Relaxed structures from a DFT study of randomly placed Al atoms on Ti sites in Al2Ti (Cmmm); 6.2 per 100 lattice sites, or 19% of the Ti sites

They can include metastable forms, forms that only their symmetry keeps from distorting, and reference structures, such as a clean host or a free molecule. Many lattices were held, and may come from another functional. Learned potentials proposed many of the starting structures, and made any amorphous part.

A periodic cell (140 Al and 52 Ti atoms), relaxed in PBEsol with the lattice free:
192
Lattice="-1.9673 -6.0064 11.9291 -13.7599 6.0122 0.0048 -3.9362 -12.0418 -7.9675" pbc="T T T"
Al -9.838 -9.961 -5.963
Al -5.881 -10.003 -6.019
Al -11.786 -8.069 -6.012
Al -7.861 -8.099 -5.971
Al -13.771 -6.018 -5.954
Al -9.835 -6.039 -5.957
Al -15.741 -3.99 -6.008
Al -17.694 -6.085 -5.947
Al -5.884 -12.064 -3.982
Ti -7.792 -10.132 -4.003
Ti -3.927 -10.117 -3.982
Al -11.816 -9.921 -3.973
Al -5.87 -8.151 -3.995
Al -17.741 -8.15 -3.982
Ti -13.719 -7.922 -3.975
Ti -9.902 -7.904 -3.966
Al -15.753 -6.064 -3.981
Al -7.855 -6.058 -3.984
Al -11.798 -5.974 -3.987
Al -3.948 -6.035 -3.979
Ti -13.796 -4.106 -3.987
Ti -9.805 -4.082 -4.012
Al -15.741 -2.131 -3.977
Ti -11.823 -1.888 -3.961
Al -5.915 -14.12 -1.967
Al -11.806 -11.982 -2.008
Al -7.862 -12.034 -2.006
Al -13.79 -9.985 -1.966
Al -9.798 -9.961 -2.026
Al -5.884 -9.995 -1.964
Al -7.853 -8.093 -2.004
Al -11.807 -7.984 -2
Al -17.698 -6.076 -2.012
Al -5.894 -6.069 -2.033
Al -13.779 -6.003 -2.001
Al -9.822 -5.996 -2.012
Al -1.988 -6.018 -1.988
Al -7.861 -3.964 -1.961
Al -3.956 -3.95 -2.016
Al -11.797 -3.925 -1.994
Al -13.768 -2.077 -1.953
Al -9.835 -2.069 -1.976
Al -5.898 -2.075 -1.97
Al -11.81 0.002 -1.997
Al -13.779 2.05 -1.971
Al -15.738 -8.068 -1.949
Al -3.933 -8.066 -1.94
Al -15.737 -3.979 -1.945
Ti -9.866 -7.921 -0.065
Ti -7.852 1.887 -0.056
Ti -7.908 -13.936 0.007
Al -13.761 -12.04 -0.013
Al -9.843 -12.01 -0.03
Al -5.898 -12.05 -0.014
Ti -15.79 -10.161 0.033
Ti -7.824 -10.139 -0.02
Ti -3.946 -10.115 -0.038
Al -11.796 -9.921 -0.036
Ti -17.695 -7.922 0.044
Ti -13.744 -7.937 -0.028
Ti -5.92 -7.909 0.048
Al -15.743 -6.023 -0.012
Al -11.794 -6.009 -0.002
Al -7.871 -6.04 -0.014
Al -3.94 -6.001 -0.009
Ti -13.777 -4.141 -0.001
Ti -9.808 -4.141 -0.014
Ti -5.932 -4.147 -0.022
Al -2.005 -3.9 0.001
Ti -11.77 -1.911 0.039
Ti -7.866 -1.855 0.031
Ti -3.931 -1.885 0.008
Al -13.749 0.007 0.019
Al -9.82 -0.009 -0.008
Al -5.899 0.006 0.002
Al -1.967 -0.01 -0.002
Ti -11.764 1.856 -0.01
Ti -13.807 4.107 -0.041
Ti -15.704 -1.864 0.063
Ti -9.795 4.122 0.061
Al -9.835 -9.975 1.943
Al -9.794 2.064 1.945
Al -7.865 -15.984 1.994
Al -9.851 -14.07 2.013
Al -5.91 -14.117 1.97
Al -15.718 -12.075 1.981
Al -11.805 -11.987 1.956
Al -7.87 -12.006 1.965
Al -3.941 -12.008 1.966
Al -17.704 -9.971 1.997
Al -13.761 -9.968 1.99
Al -5.904 -9.95 1.991
Al -15.725 -8.103 1.968
Al -11.782 -8.075 2.019
Al -7.884 -8.101 1.978
Al -3.931 -8.078 1.976
Al -9.829 -6.073 2.008
Al -13.761 -6.018 1.976
Al -5.9 -6.003 1.977
Al -1.967 -5.956 1.984
Al -15.74 -3.929 1.988
Al -11.79 -3.95 1.989
Al -7.864 -3.946 1.978
Al -3.935 -3.938 2
Al -13.762 -2.074 1.993
Al -9.816 -2.08 1.99
Al -5.894 -2.08 1.975
Al -1.971 -2.057 2.023
Al -11.769 0.037 2.007
Al -3.937 -0.009 2.009
Al -7.854 0.064 2.023
Al -13.756 2.048 1.953
Al -11.803 3.953 1.951
Ti -7.891 -13.912 3.88
Ti -17.677 -7.879 3.917
Ti -13.801 -7.916 3.909
Ti -5.846 -7.884 3.925
Ti -11.808 -1.9 3.92
Ti -9.826 -16.176 4.02
Ti -5.884 -16.156 3.987
Ti -11.794 -13.929 3.971
Al -17.7 -12.054 3.977
Al -13.763 -12.015 3.972
Al -9.832 -12.029 3.966
Al -5.91 -12.041 3.957
Ti -11.777 -10.151 4.025
Ti -3.967 -10.16 3.969
Ti -15.759 -10.139 3.989
Ti -7.865 -10.14 4.007
Al -9.819 -8.14 3.989
Al -15.734 -6.007 3.964
Al -11.793 -6.043 3.98
Al -7.867 -6.035 3.986
Al -3.934 -6 3.979
Ti -13.773 -4.128 3.962
Ti -9.823 -4.1 3.962
Ti -5.903 -4.133 3.954
Ti -1.956 -4.128 4.031
Ti -15.763 -1.884 3.971
Ti -7.817 -1.927 3.97
Ti -3.955 -1.902 3.98
Al -13.738 0.035 3.983
Al -9.801 -0.014 3.988
Al -5.901 0.05 3.986
Al -11.713 2.083 3.971
Al -5.903 -14.1 5.891
Al -15.734 -8.081 5.939
Al -11.849 -8.063 5.937
Al -7.813 -8.061 5.943
Al -9.834 -6.049 5.949
Al -11.79 -3.978 5.904
Al -15.75 -3.947 5.925
Al -13.762 -2.05 5.899
Al -9.815 -2.075 5.943
Al -5.903 -2.032 5.926
Al -7.854 -12.105 5.976
Al -3.958 -12.075 5.971
Al -9.824 -10.058 5.957
Al -13.781 -9.926 5.954
Al -5.904 -9.95 5.953
Al -3.94 -8.095 5.959
Al -13.782 -6.02 5.959
Al -5.896 -5.992 5.983
Al -7.872 -3.951 5.957
Al -3.938 -3.942 5.958
Al -15.729 -0.021 5.985
Al -11.761 -0.006 5.959
Al -13.745 2.025 6.015
Ti -7.92 -10.086 7.913
Ti -3.948 -10.135 7.903
Al -9.848 -8.103 7.916
Al -15.759 -6.032 7.947
Al -11.833 -5.989 7.93
Al -7.856 -6.005 7.937
Ti -1.94 -4.125 7.943
Al -11.76 -2.07 7.943
Ti -5.853 -7.923 7.98
Al -3.941 -5.978 7.951
Ti -9.876 -4.095 7.968
Al -13.808 -3.948 7.951
Al -5.896 -3.886 7.957
Ti -15.71 -1.941 7.978
Ti -7.819 -1.9 7.95
Al -13.742 -0.057 7.966
Al -3.949 -8.053 9.896
Al -9.826 -6.052 9.9
Al -5.905 -5.961 9.928
Al -1.964 -5.999 9.936
Al -11.797 -3.958 9.986
Al -7.86 -3.93 9.953
Al -13.75 -2.057 10.02
Al -9.816 -2.064 9.956

A periodic cell (140 Al and 52 Ti atoms), relaxed in PBEsol with the lattice free:
192
Lattice="-9.8205 6.0099 -7.9754 -5.8842 6.0233 11.9634 7.8642 12.0451 -3.978" pbc="T T T"
Al -3.935 15.967 -9.954
Al -1.956 18.05 -9.953
Ti -7.808 10.184 -7.962
Al -5.876 12.023 -7.96
Al -1.948 12.068 -7.962
Ti -3.972 13.903 -7.973
Al 0.007 14.186 -7.97
Ti -1.971 16.156 -7.965
Al -3.929 18.06 -7.963
Al -5.877 6.002 -5.969
Al -7.834 8.067 -6.02
Al -3.927 8.077 -5.978
Al -5.871 9.956 -5.972
Al -1.944 9.979 -6.03
Al -3.917 12.041 -5.963
Al 0.008 12.087 -5.991
Al -5.883 14.107 -5.954
Al -1.963 14.106 -5.958
Al -3.927 15.97 -5.967
Al -5.866 18.088 -5.969
Al -1.975 18.052 -5.977
Al -3.921 20.137 -6.002
Al -7.846 11.997 -5.94
Al 1.965 14.095 -5.894
Al 0.012 16.021 -5.917
Al -5.839 3.96 -3.996
Al -7.827 5.968 -3.992
Al -3.893 6.003 -3.977
Ti -9.789 7.918 -4.009
Al -1.957 8.089 -3.979
Al -7.859 9.923 -3.958
Ti -3.843 10.127 -4.003
Ti -0.001 10.097 -4.001
Ti 3.904 10.142 -3.984
Al -9.825 12.027 -3.962
Al -5.88 12.005 -3.967
Al -1.941 12.025 -3.984
Al 1.963 12.047 -3.982
Al 5.901 12.04 -3.98
Ti -7.85 13.922 -3.988
Ti -5.876 16.174 -3.985
Ti -1.95 16.151 -3.976
Al -3.916 18.075 -3.985
Al -5.863 20.136 -3.975
Ti -5.926 7.931 -3.95
Ti 1.996 7.89 -3.907
Ti -3.921 13.917 -3.941
Ti -0.011 13.922 -3.921
Ti 3.965 13.931 -3.933
Ti 1.953 16.184 -3.936
Al -1.973 1.999 -1.996
Al -5.855 5.984 -1.993
Al -1.946 6.023 -1.97
Al 1.973 5.984 -1.986
Al -7.854 7.984 -2.002
Al -3.915 8.094 -1.966
Al 3.942 8.093 -1.981
Al 1.972 9.946 -1.977
Al -9.859 9.965 -1.989
Al -5.84 9.965 -1.993
Al -7.856 11.98 -1.993
Al -3.919 12.005 -1.995
Al 0.023 12.02 -1.985
Al 3.93 12.021 -1.99
Al -9.811 14.119 -1.985
Al -5.898 14.104 -1.993
Al -1.957 14.111 -1.983
Al 1.969 14.127 -1.992
Al -7.835 15.979 -1.999
Al -3.929 15.981 -1.991
Al -0.005 15.985 -1.973
Al -5.865 18.077 -2
Al -1.962 18.066 -1.996
Al -3.911 20.142 -1.982
Al -3.924 3.954 -1.93
Al 0.035 3.964 -1.945
Al 0.02 8.095 -1.942
Al -1.938 9.974 -1.94
Al -7.851 20.108 -1.936
Al -5.903 22.035 -1.931
Ti -3.92 13.916 -0.059
Ti 3.928 13.94 -0.053
Ti 0.008 1.933 0.026
Al -1.95 3.917 -0.003
Al -7.857 6.017 0.004
Al -3.913 6.027 0.01
Al 0.027 6.032 0.034
Ti -9.779 7.912 -0.018
Ti -5.933 7.948 -0.011
Ti 2.011 7.922 0.01
Al -7.857 9.926 -0.036
Ti -11.859 10.133 -0.001
Ti -3.863 10.148 0.022
Ti 3.954 10.145 0.01
Ti 0.006 10.166 0.032
Al -9.822 12.02 -0.016
Al -5.889 12.009 -0.015
Al 1.983 12.034 0.008
Al -1.95 12.054 0.011
Ti -7.854 13.924 -0.003
Ti 0.016 13.931 -0.017
Ti -11.82 13.954 -0.013
Ti -9.775 16.186 -0.01
Ti -5.87 16.152 0.029
Ti -1.988 16.173 0.001
Ti 1.964 16.186 -0.014
Al -7.838 18.053 0.006
Al -3.924 18.083 0.007
Al 0.007 18.062 0.015
Ti -5.908 19.942 -0.004
Ti -7.858 22.183 0.042
Ti -1.932 7.911 0.063
Al -7.855 12.002 1.95
Al 1.969 14.097 1.937
Al -3.916 20.122 1.932
Al -5.87 22.04 1.949
Al -1.947 2.065 2.042
Al -3.921 3.959 2.006
Al 0.011 3.97 2.014
Al -5.88 6.036 1.988
Al -1.958 5.99 2.001
Al -7.847 8.081 2.019
Al -3.924 8.12 1.986
Al 0.021 8.095 2.016
Al -9.821 9.971 1.972
Al -5.885 9.992 1.988
Al -1.943 9.972 2.013
Al 1.988 9.969 2.004
Al -11.78 12.037 1.97
Al -3.92 12.094 1.996
Al 0.014 12.064 2.008
Al -9.817 14.12 1.965
Al -5.883 14.101 1.96
Al -1.956 14.125 1.967
Al -11.759 15.987 2.01
Al -7.84 15.968 2.002
Al -3.925 16.019 1.96
Al -0.018 15.991 1.976
Al -9.804 18.048 1.999
Al -5.89 18.102 2.026
Al -1.957 18.094 2.016
Al -7.851 20.136 2
Ti -9.784 7.926 3.949
Ti -3.914 10.198 3.947
Ti -7.862 13.926 3.947
Ti -2.009 4.142 4.024
Al -3.94 6.039 3.991
Ti -5.882 7.947 3.962
Ti -1.98 7.938 4.023
Ti -11.767 10.144 3.957
Ti -7.867 10.159 3.955
Ti 0.028 10.151 3.974
Al -13.741 12.033 3.984
Al -9.807 12.047 3.972
Al -5.89 12.067 3.963
Al -1.952 12.074 3.988
Al 2 12.073 3.988
Ti -11.777 13.939 3.966
Ti 0.039 13.956 4.006
Al -3.921 14.158 3.984
Al 1.901 15.984 3.984
Ti -5.877 16.144 3.999
Ti -1.989 16.14 3.987
Ti -9.788 16.156 4.013
Al -3.937 18.099 3.996
Al -0.033 18.113 3.991
Al -1.984 20.126 3.985
Al -3.961 3.981 5.93
Al -3.945 8.086 5.936
Al -9.79 10.006 5.921
Al -5.9 10.001 5.929
Al -5.917 6.018 6.002
Al -1.973 6.022 5.998
Al -7.842 8.093 5.95
Al -1.951 9.985 5.956
Al -7.831 12.038 5.995
Al 0.005 12.046 5.974
Al -3.924 12.069 5.98
Al -5.869 14.096 5.987
Al -1.958 14.116 6.014
Al -3.92 16.019 6.026
Al -0.016 16.004 6.005
Al -1.964 18.087 5.97
Al -3.972 6.012 7.977
Ti -5.851 7.987 8.002
Al -3.916 9.94 7.966
Al -7.821 9.977 8.009
Al -5.908 12.037 7.988
Al -1.951 12.023 7.978
Ti 0.021 13.948 7.979
Al -5.898 5.999 9.958
Al -3.921 8.079 10.026

A periodic cell (140 Al and 52 Ti atoms), relaxed in PBEsol with the lattice free:
192
Lattice="-1.9786 6.0324 -11.9478 0.0243 -12.0281 -7.9508 -15.7283 0.0316 -0.0004" pbc="T T T"
Al -11.767 -5.973 -19.889
Al -3.92 -3.961 -17.975
Al -13.742 -5.96 -17.902
Al -9.802 -5.993 -17.898
Al -5.88 -6.022 -17.904
Al -1.945 -6.018 -17.915
Al -15.726 -3.929 -17.878
Al -11.78 -3.915 -17.875
Al -7.847 -3.909 -17.908
Ti -9.797 -4.103 -15.957
Ti -5.859 -4.093 -15.975
Ti -13.692 -7.891 -15.872
Ti -9.815 -7.877 -15.897
Ti -5.923 -7.884 -15.856
Ti -1.946 -7.877 -15.862
Al -15.705 -5.983 -15.916
Al -11.769 -5.982 -15.9
Al -7.844 -5.979 -15.9
Al -3.91 -5.983 -15.906
Ti -13.75 -4.11 -15.896
Al -1.935 -3.939 -15.896
Al -3.984 -2.056 -15.935
Ti -15.732 -1.878 -15.884
Ti -11.78 -1.851 -15.912
Ti -7.883 -1.891 -15.886
Al -13.772 0.029 -15.926
Al -1.975 -0.037 -15.923
Al -9.821 -1.997 -13.969
Al -11.799 0.046 -13.951
Al -7.849 0.07 -13.951
Al -1.97 2.044 -13.978
Al -15.716 -8.065 -13.931
Al -7.848 -8.054 -13.942
Al -3.917 -8.081 -13.912
Al -11.761 -8.031 -13.864
Al -13.738 -5.967 -13.92
Al -1.953 -5.979 -13.921
Al -9.795 -5.935 -13.882
Al -5.893 -5.936 -13.882
Al -15.704 -3.909 -13.904
Al -11.773 -3.906 -13.929
Al -7.847 -3.919 -13.942
Al -13.744 -2.047 -13.926
Al -5.901 -2.028 -13.942
Al -1.969 -2.048 -13.859
Al -15.717 0.03 -13.937
Al -3.947 -0.014 -13.947
Al -13.777 2.123 -13.931
Al -9.826 2.087 -13.903
Al -5.885 2.089 -13.925
Al -3.953 -3.946 -13.848
Ti -13.762 -7.883 -11.993
Ti -11.766 -1.842 -11.962
Al -5.891 0.033 -11.952
Ti -15.768 1.932 -11.959
Ti -11.806 1.926 -11.985
Ti -5.928 4.152 -11.971
Al -7.821 -9.965 -11.939
Ti -9.794 -7.941 -11.931
Ti -5.875 -7.94 -11.938
Ti -1.966 -7.907 -11.94
Al -15.707 -6 -11.936
Al -11.779 -5.963 -11.926
Al -7.853 -6.014 -11.923
Al -3.924 -5.987 -11.93
Ti -13.771 -4.089 -11.933
Ti -1.888 -4.141 -11.902
Al -5.934 -3.874 -11.904
Al -9.838 -3.84 -11.942
Ti -7.888 -1.878 -11.878
Ti -3.966 -1.879 -11.9
Ti -15.693 -1.841 -11.949
Al -13.756 0.047 -11.946
Al -9.836 0.041 -11.945
Al -1.964 0.006 -11.941
Ti -7.85 1.899 -11.911
Ti -3.892 1.923 -11.924
Al -1.958 3.909 -11.938
Ti -9.823 4.125 -11.894
Ti -13.743 4.165 -11.926
Al -7.885 6.03 -11.95
Al -3.943 6.002 -11.948
Al -13.755 -9.956 -9.979
Al -9.803 -9.963 -9.957
Al -15.727 -8.059 -9.979
Al -3.926 -8.097 -9.957
Al -11.779 -8.032 -10.006
Al -9.816 -5.951 -9.967
Al -5.891 -5.948 -9.963
Al -3.9 -3.942 -9.964
Al -1.944 -2.073 -9.96
Al -13.749 -2.044 -9.956
Al -5.884 -1.961 -9.951
Al -15.718 0.036 -9.954
Al -3.921 0.021 -9.953
Al -13.774 2.116 -9.965
Al -9.842 2.097 -9.963
Al -5.884 2.103 -9.966
Al -11.808 4.006 -9.988
Al -5.879 -9.969 -9.949
Al -1.956 -9.96 -9.938
Al -7.844 -8.058 -9.929
Al -13.748 -6.021 -9.946
Al -1.964 -6.021 -9.949
Al -15.697 -3.911 -9.945
Al -11.8 -3.928 -9.942
Al -7.903 -3.946 -9.927
Al -9.865 -2.006 -9.893
Al -7.876 0.039 -9.948
Al -11.805 0.08 -9.937
Al -1.963 2.061 -9.907
Al -15.717 3.981 -9.92
Al -7.856 3.953 -9.944
Al -3.944 3.968 -9.923
Ti -15.723 -10.083 -7.998
Al -13.793 -8.067 -7.959
Ti -9.8 -7.919 -7.981
Ti -5.918 -7.914 -8.016
Ti -1.975 -7.911 -7.987
Al -15.727 -6.008 -7.958
Al -11.803 -6.043 -7.968
Al -7.849 -5.966 -7.958
Al -3.923 -6.005 -7.971
Ti -13.772 -4.126 -7.955
Ti -1.911 -4.116 -7.993
Al -5.865 -3.893 -7.976
Ti -15.725 -1.859 -7.959
Ti -11.809 -1.858 -7.958
Ti -7.838 -1.912 -8.05
Ti -3.942 -1.886 -7.969
Al -9.83 0.046 -7.957
Al -5.904 0.023 -7.961
Al -1.96 -0.009 -7.966
Al -13.764 0.056 -7.969
Ti -15.769 1.923 -7.97
Ti -7.842 1.915 -8.022
Ti -3.923 1.893 -7.983
Al -11.793 2.161 -7.961
Al -13.719 -11.982 -7.941
Ti -7.823 -10.137 -7.893
Ti -3.936 -10.141 -7.94
Al -11.726 -9.919 -7.949
Ti -9.879 -4.1 -7.904
Al -7.837 -8.073 -5.967
Al -3.947 -8.071 -6.003
Al -15.717 -8.045 -5.999
Al -13.758 -6.034 -5.966
Al -9.821 -6.006 -5.972
Al -5.874 -5.983 -5.992
Al -1.974 -6.03 -5.97
Al -3.875 -3.954 -6.007
Al -15.714 -3.924 -5.976
Al -11.816 -3.927 -5.97
Al -7.874 -3.926 -6.017
Al -13.759 -2.054 -5.984
Al -1.951 -2.086 -5.991
Al -9.853 -2.037 -5.993
Al -5.921 -1.977 -5.981
Al -15.726 0.046 -5.983
Al -7.888 0.02 -5.957
Al -3.927 0.009 -5.967
Al -11.8 0.06 -5.985
Al -13.779 2.098 -5.963
Al -9.836 2.075 -5.968
Al -5.894 2.068 -5.976
Al -1.97 2.08 -5.967
Al -11.777 -8.049 -5.913
Al -7.824 -5.953 -3.993
Al -3.924 -5.995 -3.992
Ti -13.75 -4.101 -3.959
Ti -9.839 -4.094 -3.99
Ti -1.898 -4.121 -3.976
Al -5.876 -3.896 -4.035
Al -7.969 -2.011 -3.975
Ti -3.913 -1.95 -4.023
Ti -11.831 -1.888 -3.996
Ti -15.71 -1.837 -4.02
Al -13.768 0.018 -3.978
Al -9.848 0.023 -3.985
Al -5.915 -0.033 -3.982
Al -1.959 -0.015 -3.98
Ti -15.748 1.914 -3.954
Ti -11.864 1.899 -3.959
Ti -3.883 1.877 -3.974
Al -1.956 -2.088 -2.007
Al -13.75 -2.047 -1.993
Al -9.849 -2.048 -1.978
Al -5.896 -2.048 -1.968
Al -15.737 -0.018 -1.964
Al -11.79 0.025 -1.977
Al -7.878 0.011 -2.015
Al -3.929 -0.015 -2.009

A periodic cell (128 Al and 64 Ti atoms), relaxed in PBEsol with the lattice free:
192
Lattice="-1.9517 -6.0225 11.9195 -13.6461 6.0227 0.0026 -3.898 -12.0467 -7.9464" pbc="T T T"
Al -3.898 -12.047 -5.96
Al -9.747 -9.968 -5.959
Al -5.848 -9.968 -5.959
Al -11.696 -8.101 -5.958
Al -7.798 -8.101 -5.959
Al -13.646 -6.024 -5.958
Al -9.747 -6.024 -5.959
Al -15.595 -3.946 -5.957
Al -5.848 -12.046 -3.973
Ti -11.696 -10.16 -3.972
Ti -7.797 -10.16 -3.972
Ti -3.899 -10.16 -3.973
Ti -17.545 -7.911 -3.971
Ti -13.646 -7.911 -3.972
Ti -9.747 -7.911 -3.972
Ti -5.848 -7.911 -3.972
Al -15.595 -6.024 -3.971
Al -11.696 -6.024 -3.972
Al -7.797 -6.024 -3.972
Al -3.898 -6.024 -3.973
Ti -13.646 -4.137 -3.971
Ti -9.747 -4.137 -3.972
Ti -15.595 -1.888 -3.971
Ti -11.696 -1.888 -3.972
Al -5.849 -14.124 -1.986
Al -7.798 -12.047 -1.986
Al -3.899 -12.046 -1.987
Al -13.647 -9.968 -1.985
Al -9.748 -9.968 -1.986
Al -5.849 -9.968 -1.986
Al -15.596 -8.101 -1.984
Al -11.697 -8.101 -1.985
Al -7.798 -8.101 -1.985
Al -3.899 -8.101 -1.986
Al -13.646 -6.024 -1.985
Al -9.747 -6.024 -1.986
Al -5.848 -6.024 -1.986
Al -1.949 -6.023 -1.987
Al -15.596 -3.945 -1.984
Al -11.697 -3.945 -1.985
Al -7.798 -3.945 -1.986
Al -3.899 -3.945 -1.986
Al -13.646 -2.078 -1.984
Al -9.748 -2.078 -1.985
Al -5.848 -2.078 -1.985
Al -11.696 -0.001 -1.985
Al -7.798 0 -1.986
Al -13.646 2.078 -1.984
Ti -7.798 -13.933 0.001
Al -13.647 -12.047 0.002
Al -9.748 -12.047 0.001
Al -5.849 -12.046 0.001
Ti -15.596 -10.16 0.002
Ti -11.697 -10.16 0.001
Ti -7.798 -10.16 0.001
Ti -3.899 -10.16 0
Ti -17.545 -7.911 0.002
Ti -13.647 -7.911 0.002
Ti -9.748 -7.911 0.001
Ti -5.849 -7.91 0.001
Al -15.596 -6.024 0.002
Al -11.697 -6.024 0.002
Al -7.798 -6.023 0.001
Al -3.899 -6.023 0.001
Ti -13.646 -4.137 0.002
Ti -9.747 -4.137 0.001
Ti -5.848 -4.137 0.001
Ti -1.949 -4.137 0
Ti -15.596 -1.887 0.002
Ti -11.697 -1.887 0.002
Ti -7.798 -1.887 0.001
Ti -3.899 -1.887 0.001
Al -13.646 -0.001 0.002
Al -9.747 0 0.002
Al -5.848 0 0.001
Al -1.949 0 0.001
Ti -11.696 1.886 0.002
Ti -7.798 1.886 0.001
Ti -13.646 4.136 0.002
Ti -9.747 4.136 0.002
Al -7.799 -15.991 1.987
Al -9.749 -14.124 1.988
Al -5.85 -14.124 1.987
Al -15.597 -12.047 1.988
Al -11.698 -12.047 1.988
Al -7.799 -12.046 1.987
Al -3.9 -12.046 1.986
Al -17.546 -9.968 1.989
Al -13.647 -9.968 1.988
Al -9.748 -9.968 1.988
Al -5.849 -9.968 1.987
Al -15.597 -8.101 1.989
Al -11.698 -8.101 1.988
Al -7.799 -8.101 1.988
Al -3.9 -8.101 1.987
Al -13.647 -6.024 1.988
Al -9.748 -6.023 1.988
Al -5.849 -6.023 1.987
Al -1.95 -6.023 1.986
Al -15.596 -3.945 1.989
Al -11.697 -3.945 1.988
Al -7.799 -3.945 1.988
Al -3.9 -3.945 1.987
Al -13.647 -2.078 1.989
Al -9.748 -2.078 1.988
Al -5.849 -2.077 1.988
Al -1.95 -2.077 1.987
Al -11.697 0 1.988
Al -7.798 0 1.988
Al -3.899 0 1.987
Al -13.647 2.078 1.989
Al -9.748 2.078 1.988
Al -11.697 3.946 1.989
Ti -9.748 -16.183 3.974
Ti -5.85 -16.183 3.973
Ti -11.698 -13.933 3.974
Ti -7.799 -13.933 3.974
Al -17.546 -12.046 3.975
Al -13.647 -12.046 3.975
Al -9.748 -12.046 3.974
Al -5.849 -12.046 3.974
Ti -15.597 -10.16 3.975
Ti -11.698 -10.16 3.974
Ti -7.799 -10.16 3.974
Ti -3.9 -10.16 3.973
Ti -17.546 -7.91 3.976
Ti -13.647 -7.91 3.975
Ti -9.748 -7.91 3.974
Ti -5.849 -7.91 3.974
Al -15.596 -6.023 3.976
Al -11.698 -6.023 3.975
Al -7.799 -6.023 3.974
Al -3.9 -6.023 3.974
Ti -13.647 -4.137 3.975
Ti -9.748 -4.137 3.974
Ti -5.849 -4.137 3.974
Ti -1.95 -4.136 3.973
Ti -15.596 -1.887 3.976
Ti -11.697 -1.887 3.975
Ti -7.799 -1.887 3.974
Ti -3.9 -1.887 3.974
Al -13.647 0 3.976
Al -9.748 0 3.975
Al -5.849 0 3.974
Ti -11.697 1.886 3.975
Al -5.85 -14.123 5.96
Al -7.799 -12.046 5.96
Al -3.9 -12.046 5.96
Al -13.648 -9.968 5.961
Al -9.749 -9.968 5.961
Al -5.85 -9.968 5.96
Al -15.597 -8.101 5.962
Al -11.698 -8.101 5.961
Al -7.799 -8.1 5.961
Al -3.901 -8.1 5.96
Al -13.648 -6.023 5.961
Al -9.748 -6.023 5.961
Al -5.849 -6.023 5.96
Al -1.951 -6.023 5.96
Al -15.597 -3.945 5.962
Al -11.698 -3.945 5.961
Al -7.799 -3.945 5.961
Al -3.9 -3.945 5.96
Al -13.648 -2.078 5.962
Al -9.749 -2.077 5.961
Al -5.85 -2.077 5.961
Al -11.698 0 5.961
Al -7.799 0 5.961
Al -13.647 2.078 5.962
Ti -7.799 -10.16 7.947
Ti -3.9 -10.159 7.946
Ti -9.749 -7.91 7.947
Ti -5.85 -7.91 7.947
Al -15.597 -6.023 7.949
Al -11.698 -6.023 7.948
Al -7.799 -6.023 7.947
Al -3.9 -6.023 7.947
Ti -13.647 -4.137 7.948
Ti -9.749 -4.137 7.947
Ti -5.85 -4.137 7.947
Ti -1.951 -4.136 7.946
Ti -15.597 -1.887 7.949
Ti -11.698 -1.887 7.948
Ti -7.799 -1.887 7.947
Al -13.647 0 7.949
Al -3.901 -8.1 9.933
Al -5.85 -6.023 9.933
Al -1.951 -6.023 9.933
Al -11.699 -3.945 9.934
Al -7.8 -3.944 9.934
Al -13.648 -2.077 9.935
Al -9.749 -2.077 9.935
